Relaxed structures from a DFT study of an ordered monolayer of the phosphonic acid C4H11O3P (R-PO(OH)2 → RPO3H* + ½ H2, R = butyl) on bare Cu(111)

They can include metastable forms, forms that only their symmetry keeps from distorting, and reference structures, such as a clean host or a free molecule. Many lattices were held, and may come from another functional. Learned potentials proposed many of the starting structures, and made any amorphous part.

A slab (8 C, 28 Cu, 20 H, 6 O and 2 P atoms), relaxed in rev-vdW-DF2 with the first 14 atoms held:
64
Lattice="-6.2938 6.5407 0 -3.7763 -2.1802 0 0 0 36" pbc="T T F"
Cu -3.776 -0.727 1
Cu -1.259 -0.727 1
Cu -5.035 1.453 1
Cu -2.518 1.453 1
Cu -8.811 3.634 1
Cu -6.294 3.634 1
Cu -3.776 3.634 1
Cu -2.518 -1.453 3.055
Cu -6.294 0.727 3.055
Cu -3.776 0.727 3.055
Cu -1.259 0.727 3.055
Cu -7.553 2.907 3.055
Cu -5.035 2.907 3.055
Cu -6.294 5.087 3.055
Cu -3.785 -2.156 5.138
Cu -5.038 4.344 5.144
Cu -7.536 4.36 5.11
Cu -5.01 0.008 5.181
Cu -2.521 -0.013 5.155
Cu -6.298 2.171 5.213
Cu -3.788 2.185 5.156
Cu -2.523 1.443 7.145
Cu -8.799 3.643 7.092
Cu -1.232 -0.694 7.178
Cu -5.054 1.42 7.279
Cu -6.321 3.646 7.256
Cu -3.812 3.633 7.281
Cu -3.75 -0.733 7.368
O -7.166 4.83 8.935
O -3.312 -1.017 9.311
O -5.032 1.289 9.307
O -4.292 3.707 9.296
H -5.932 0.362 10.008
H -8.43 2.775 10.044
P -8.329 4.989 9.964
P -4.343 2.401 10.12
O -2.88 1.995 10.522
O -8.555 3.587 10.659
H -1.267 0.442 10.995
H -6.258 3.008 11.334
C -1.527 -0.557 11.371
C -5.286 2.58 11.644
H -6.89 5.524 11.741
H -5.502 1.549 11.979
H -3.519 -0.065 12.075
C -2.581 -0.484 12.48
H -4.411 4.399 12.454
H -2.82 -1.503 12.837
C -4.677 3.387 12.795
H -3.745 2.904 13.138
H -1.868 1.385 13.284
H -6.612 3.932 13.582
C -2.102 0.37 13.656
H -1.148 -0.04 14.037
C -5.668 3.494 13.958
H -5.928 2.479 14.311
H -4.075 0.871 14.451
C -3.114 0.453 14.798
H -8.693 3.178 14.808
C -5.147 4.328 15.127
H -3.323 -0.544 15.22
H -4.223 3.895 15.546
H -2.746 1.094 15.616
H -5.889 4.384 15.939

A slab (8 C, 28 Cu, 20 H, 6 O and 2 P atoms), relaxed in rev-vdW-DF2 with the first 14 atoms held:
64
Lattice="-6.2938 6.5407 0 -3.7763 -2.1802 0 0 0 36" pbc="T T F"
Cu -3.776 -0.727 1
Cu -1.259 -0.727 1
Cu -5.035 1.453 1
Cu -2.518 1.453 1
Cu -8.811 3.634 1
Cu -6.294 3.634 1
Cu -3.776 3.634 1
Cu -2.518 -1.453 3.055
Cu -6.294 0.727 3.055
Cu -3.776 0.727 3.055
Cu -1.259 0.727 3.055
Cu -7.553 2.907 3.055
Cu -5.035 2.907 3.055
Cu -6.294 5.087 3.055
Cu -2.511 0.001 5.107
Cu -10.055 4.357 5.139
Cu -5.035 0.012 5.153
Cu -6.273 2.185 5.175
Cu -3.771 2.174 5.162
Cu -7.544 4.335 5.171
Cu -5.047 4.364 5.191
Cu -1.252 -0.724 7.146
Cu -3.747 -0.727 7.156
Cu -2.477 1.447 7.198
Cu -3.772 3.629 7.182
Cu -5.017 1.451 7.282
Cu -8.836 3.649 7.288
Cu -6.293 3.625 7.312
O -2.389 0.607 9.052
O -4.862 1.118 9.265
O -6.507 3.297 9.269
O -8.953 4.046 9.294
H -6.113 0.785 10.004
P -3.499 1.103 9.996
H -6.426 5.762 10.045
P -7.624 3.929 10.099
O -3.144 2.552 10.513
O -7.168 5.347 10.623
H -3.79 -0.943 11.133
H -4.538 4.193 11.274
C -3.757 0.104 11.478
C -7.994 3.015 11.599
H -4.785 0.348 11.804
H -8.873 3.508 12.048
H -5.971 2.459 12.159
H -1.767 0.041 12.34
C -6.862 2.922 12.623
C -2.793 0.278 12.656
H -6.562 3.936 12.941
H -2.8 1.333 12.986
H -3.238 -1.673 13.472
H -3.816 3.275 13.498
C -3.193 -0.627 13.826
C -7.295 2.103 13.84
H -4.221 -0.379 14.144
H -8.207 2.558 14.272
H -5.294 1.553 14.515
H -7.515 5.713 14.74
C -6.222 1.99 14.92
C -2.248 -0.537 15.022
H -5.967 2.979 15.335
H -2.204 0.49 15.421
H -2.573 -1.2 15.839
H -6.557 1.352 15.754

A slab (8 C, 28 Cu, 20 H, 6 O and 2 P atoms), relaxed in rev-vdW-DF2 with the first 14 atoms held:
64
Lattice="-6.2938 6.5407 0 -3.7763 -2.1802 0 0 0 36" pbc="T T F"
Cu -3.776 -0.727 1
Cu -1.259 -0.727 1
Cu -5.035 1.453 1
Cu -2.518 1.453 1
Cu -8.811 3.634 1
Cu -6.294 3.634 1
Cu -3.776 3.634 1
Cu -2.518 -1.453 3.055
Cu -6.294 0.727 3.055
Cu -3.776 0.727 3.055
Cu -1.259 0.727 3.055
Cu -7.553 2.907 3.055
Cu -5.035 2.907 3.055
Cu -6.294 5.087 3.055
Cu -3.761 2.174 5.132
Cu -7.532 4.35 5.146
Cu -10.038 4.368 5.142
Cu -5.033 -0.025 5.162
Cu -2.534 0.012 5.174
Cu -6.305 2.187 5.16
Cu -5.054 4.357 5.168
Cu -1.225 -0.694 7.122
Cu -5.039 1.424 7.141
Cu -3.77 3.591 7.166
Cu -8.786 3.677 7.206
Cu -3.754 -0.727 7.288
Cu -2.523 1.454 7.313
Cu -6.282 3.646 7.347
O -4.797 3.508 8.983
O -7.708 3.712 9.022
O -3.767 -1.107 9.324
O -2.419 1.83 9.414
P -7.986 2.449 9.874
H -2.54 -0.71 9.996
H -6.417 1.01 10.066
P -1.285 1.117 10.169
O -6.675 1.881 10.547
O -1.747 -0.33 10.565
H -6.268 5.206 10.834
C -5.254 5.117 11.248
H -4.452 0.807 11.485
H -8.698 3.959 11.508
C -4.65 -0.253 11.726
H -3.683 -0.684 12.036
H -5.584 3.215 12.242
C -5.264 4.238 12.502
H -2.845 2.252 12.586
C -1.883 1.791 12.868
H -4.244 4.164 12.92
H -2.079 0.722 13.058
H -7.218 4.94 13.103
C -6.212 4.832 13.552
H -5.88 5.86 13.797
H -4.947 1.34 13.947
C -5.121 0.267 14.142
H -4.128 -0.164 14.372
H -6.665 2.986 14.621
C -6.305 4.005 14.833
H -3.261 2.698 15.16
H -5.322 3.916 15.325
C -2.259 2.281 15.354
H -2.388 1.217 15.612
H -6.999 4.461 15.558
H -5.624 0.614 16.237

A slab (8 C, 28 Cu, 20 H, 6 O and 2 P atoms), relaxed in rev-vdW-DF2 with the first 14 atoms held:
64
Lattice="-6.2938 6.5407 0 -3.7763 -2.1802 0 0 0 36" pbc="T T F"
Cu -3.776 -0.727 1
Cu -1.259 -0.727 1
Cu -5.035 1.453 1
Cu -2.518 1.453 1
Cu -8.811 3.634 1
Cu -6.294 3.634 1
Cu -3.776 3.634 1
Cu -2.518 -1.453 3.055
Cu -6.294 0.727 3.055
Cu -3.776 0.727 3.055
Cu -1.259 0.727 3.055
Cu -7.553 2.907 3.055
Cu -5.035 2.907 3.055
Cu -6.294 5.087 3.055
Cu -6.286 2.146 5.132
Cu -7.559 4.365 5.118
Cu -5.027 4.357 5.115
Cu -3.769 -2.173 5.169
Cu -5.03 0.003 5.207
Cu -2.511 0.003 5.172
Cu -3.783 2.17 5.201
Cu -6.287 3.628 7.087
Cu -2.518 1.459 7.243
Cu -8.797 3.622 7.214
Cu -3.799 3.626 7.208
Cu -7.526 5.781 7.204
Cu -3.757 -0.731 7.258
Cu -5.055 1.468 7.346
O -7.773 2.505 8.955
O -7.322 5.707 9.21
O -5.323 1.868 9.342
O -2.51 1.281 9.434
O -3.812 -0.735 9.607
H -3.308 0.633 9.571
P -1.183 0.52 9.926
P -6.611 2.393 9.981
H -6.718 4.581 10.038
O -6.42 3.819 10.652
H -3.564 2.587 11.077
C -7.09 1.419 11.425
H -2.074 -0.758 11.626
C -1.46 0.155 11.668
H -4.253 4.056 11.781
H -5.734 5.936 12.027
H -2.099 0.95 12.079
H -5.109 0.923 12.177
C -6.037 1.407 12.541
C -0.243 -0.077 12.573
H -5.758 2.443 12.801
H -3.61 -1.283 12.89
H -3.101 1.855 13.544
H -7.267 4.65 13.46
C -6.539 0.695 13.8
C -6.936 5.646 13.803
H -3.667 3.393 14.165
H -1.522 -0.422 14.281
H -4.919 5.057 14.374
H -4.593 0.098 14.593
C -5.82 5.498 14.832
C -5.505 0.624 14.922
H -5.204 1.633 15.251
H -9.306 4.292 15.257
H -6.126 4.846 15.665
H -5.901 0.089 15.8

A slab (4 C, 16 Cu, 10 H, 3 O and 1 P atoms), relaxed in rev-vdW-DF2 with the first 8 atoms held:
34
Lattice="-2.5175 4.3604 0 -3.7763 -2.1802 0 0 0 36" pbc="T T F"
Cu -3.776 -0.727 1
Cu -1.259 -0.727 1
Cu -5.035 1.453 1
Cu -2.518 1.453 1
Cu -2.517 -1.454 3.055
Cu -3.776 0.727 3.055
Cu -1.259 0.727 3.055
Cu -2.517 2.907 3.055
Cu -6.272 2.191 5.109
Cu -5.037 0.015 5.155
Cu -2.484 0.021 5.15
Cu -3.761 2.185 5.169
Cu -3.753 -0.695 7.138
Cu -1.224 -0.692 7.197
Cu -5.005 1.482 7.207
Cu -2.499 1.435 7.302
O -6.014 1.805 8.975
O -2.752 1.516 9.392
P -2.274 2.848 10.024
H -3.837 0.825 10.117
O -4.634 0.446 10.673
H -1.879 -1.072 10.978
C -3.363 3.36 11.367
H -0.646 0.077 11.518
H -3.36 1.497 12.488
C -3.198 2.573 12.674
H -2.16 2.68 13.038
H -2.689 -1.367 13.362
C -4.173 3.045 13.756
H -1.469 -0.247 13.98
H -4.259 1.15 14.83
C -4.062 2.216 15.035
H -3.05 2.287 15.467
H -4.778 2.549 15.802

A slab (4 C, 16 Cu, 10 H, 3 O and 1 P atoms), relaxed in rev-vdW-DF2 with the first 8 atoms held:
34
Lattice="5.035 0 0 2.5175 4.3604 0 0 0 36" pbc="T T F"
Cu 2.518 1.453 1
Cu 5.035 1.453 1
Cu 3.776 3.634 1
Cu 6.294 3.634 1
Cu 1.259 0.727 3.055
Cu 3.776 0.727 3.055
Cu 2.518 2.907 3.055
Cu 5.035 2.907 3.055
Cu 1.275 2.176 5.134
Cu 3.761 2.181 5.147
Cu 2.519 4.355 5.102
Cu 2.513 0.005 5.161
Cu 5.038 1.457 7.112
Cu 3.778 3.614 7.205
Cu 6.296 3.622 7.175
Cu 2.528 1.436 7.302
O 2.984 4.044 9.032
O 2.449 1.294 9.419
P 1.101 0.767 9.916
H 4.124 1.724 9.851
O 5.085 1.984 10.003
C 1.274 0.156 11.605
H 6.964 3.413 11.56
H 4.479 3.657 11.55
H 1.772 0.944 12.197
C 2.453 4.116 12.234
H 4.319 0.647 12.312
H 3.23 2.57 13.533
C 2.617 3.487 13.62
H 5.723 2.464 13.658
C 6.313 3.158 14.279
H 3.191 4.173 14.269
H 5.708 4.069 14.415
H 6.448 2.694 15.268

A slab (4 C, 16 Cu, 10 H, 3 O and 1 P atoms), relaxed in rev-vdW-DF2 with the first 8 atoms held:
34
Lattice="-2.5175 4.3604 0 -3.7763 -2.1802 0 0 0 36" pbc="T T F"
Cu -3.776 -0.727 1
Cu -1.259 -0.727 1
Cu -5.035 1.453 1
Cu -2.518 1.453 1
Cu -2.517 -1.454 3.055
Cu -3.776 0.727 3.055
Cu -1.259 0.727 3.055
Cu -2.517 2.907 3.055
Cu -2.491 0.019 5.136
Cu -6.27 2.179 5.132
Cu -5.027 0.018 5.165
Cu -3.751 2.175 5.15
Cu -3.746 -0.716 7.148
Cu -5.017 1.462 7.233
Cu -3.747 3.638 7.174
Cu -2.455 1.436 7.289
O -4.847 2.327 9.074
O -2.406 1.581 9.341
P -3.778 1.781 10.042
H -4.984 -0.059 10.096
O -4.244 0.402 10.653
H -0.882 -0.449 10.87
C -3.527 2.946 11.395
H -2.553 2.708 11.854
H -3.097 -1.355 12.035
C -4.608 3.041 12.482
H -2.015 -0.314 12.94
H -4.606 0.98 13.16
C -4.463 1.99 13.584
H -3.425 2.01 13.968
H -0.187 0.056 14.385
C -5.436 2.227 14.739
H -2.727 -1.161 15.222
H -5.349 1.446 15.51

A slab (4 C, 20 Cu, 10 H, 3 O and 1 P atoms), relaxed in rev-vdW-DF2 with the first 10 atoms held:
38
Lattice="-5.035 4.3604 0 -3.7763 -2.1802 0 0 0 36" pbc="T T F"
Cu -3.776 -0.727 1
Cu -1.259 -0.727 1
Cu -7.552 1.453 1
Cu -5.035 1.453 1
Cu -2.518 1.453 1
Cu -2.518 -1.453 3.055
Cu -6.294 0.727 3.055
Cu -3.776 0.727 3.055
Cu -1.259 0.727 3.055
Cu -5.035 2.907 3.055
Cu -2.522 -0.025 5.122
Cu -6.282 2.149 5.14
Cu -5.039 4.351 5.129
Cu -5.046 -0.02 5.189
Cu -3.784 2.132 5.154
Cu -3.747 -0.787 7.221
Cu -7.572 1.42 7.165
Cu -2.519 1.424 7.216
Cu -6.267 3.598 7.174
Cu -5.09 1.437 7.323
O -2.776 0.342 8.965
O -5.173 1.121 9.411
P -3.785 0.839 10.031
H -6.33 0.489 10.182
O -3.245 2.138 10.738
H -4.4 -1.293 10.771
H -6.94 3.181 11.21
C -3.942 -0.432 11.292
C -2.637 -0.857 11.974
H -4.679 -0.081 12.035
H -4.581 3.69 12.408
H -2.195 0.005 12.503
H -5.884 1.587 12.951
C -7.919 2.358 12.959
H -3.637 -1.683 13.703
C -6.655 1.892 13.677
H -6.864 1.028 14.328
H -6.225 2.69 14.304

A slab (4 C, 20 Cu, 10 H, 3 O and 1 P atoms), relaxed in rev-vdW-DF2 with the first 10 atoms held:
38
Lattice="-5.035 4.3604 0 -3.7763 -2.1802 0 0 0 36" pbc="T T F"
Cu -3.776 -0.727 1
Cu -1.259 -0.727 1
Cu -7.552 1.453 1
Cu -5.035 1.453 1
Cu -2.518 1.453 1
Cu -2.518 -1.453 3.055
Cu -6.294 0.727 3.055
Cu -3.776 0.727 3.055
Cu -1.259 0.727 3.055
Cu -5.035 2.907 3.055
Cu -2.522 -0.011 5.145
Cu -6.282 2.15 5.127
Cu -5.037 4.336 5.114
Cu -5.055 -0.017 5.176
Cu -3.775 2.131 5.182
Cu -3.767 -0.784 7.183
Cu -7.564 1.448 7.162
Cu -6.291 3.601 7.179
Cu -5.051 1.444 7.276
Cu -2.517 1.39 7.307
O -2.184 1.314 9.287
O -5.232 1.582 9.285
H -4.366 2.534 9.959
P -5.955 0.453 10.065
O -3.64 3.147 10.382
H -3.123 -0.11 11.044
H -4.061 -1.573 11.307
C -3.88 -0.562 11.709
C -5.178 0.249 11.679
H -5.022 1.264 12.086
H -5.939 -0.229 12.321
H -6.318 3.258 12.601
H -7.312 1.828 12.946
C -3.347 -0.654 13.142
C -7.114 2.865 13.257
H -3.161 0.367 13.529
H -4.133 -1.08 13.793
H -6.729 2.849 14.289

A slab (4 C, 20 Cu, 10 H, 3 O and 1 P atoms), relaxed in rev-vdW-DF2 with the first 10 atoms held:
38
Lattice="-5.035 4.3604 0 -3.7763 -2.1802 0 0 0 36" pbc="T T F"
Cu -3.776 -0.727 1
Cu -1.259 -0.727 1
Cu -7.552 1.453 1
Cu -5.035 1.453 1
Cu -2.518 1.453 1
Cu -2.518 -1.453 3.055
Cu -6.294 0.727 3.055
Cu -3.776 0.727 3.055
Cu -1.259 0.727 3.055
Cu -5.035 2.907 3.055
Cu -2.51 -0.006 5.146
Cu -6.296 2.143 5.146
Cu -5.029 4.322 5.117
Cu -5.045 -0.023 5.166
Cu -3.765 2.141 5.162
Cu -3.748 -0.778 7.17
Cu -7.562 1.431 7.208
Cu -5.028 1.381 7.209
Cu -6.31 3.598 7.183
Cu -2.463 1.386 7.342
O -4.778 2.532 8.911
O -2.399 1.763 9.461
P -3.794 2.098 10.032
H -5.036 0.281 10.246
H -6.81 2.015 10.648
O -4.383 0.855 10.803
H -5.786 3.919 10.92
C -7.433 1.284 11.192
H -3.58 -1.328 11.616
C -4.977 4.12 11.646
H -6.832 0.941 12.052
H -2.446 0.052 12.829
H -5.632 2.642 13.097
C -5.417 3.725 13.056
C -1.596 0.172 13.52
H -5.129 -0.932 13.556
H -4.575 3.895 13.752
H -1.928 -0.132 14.525
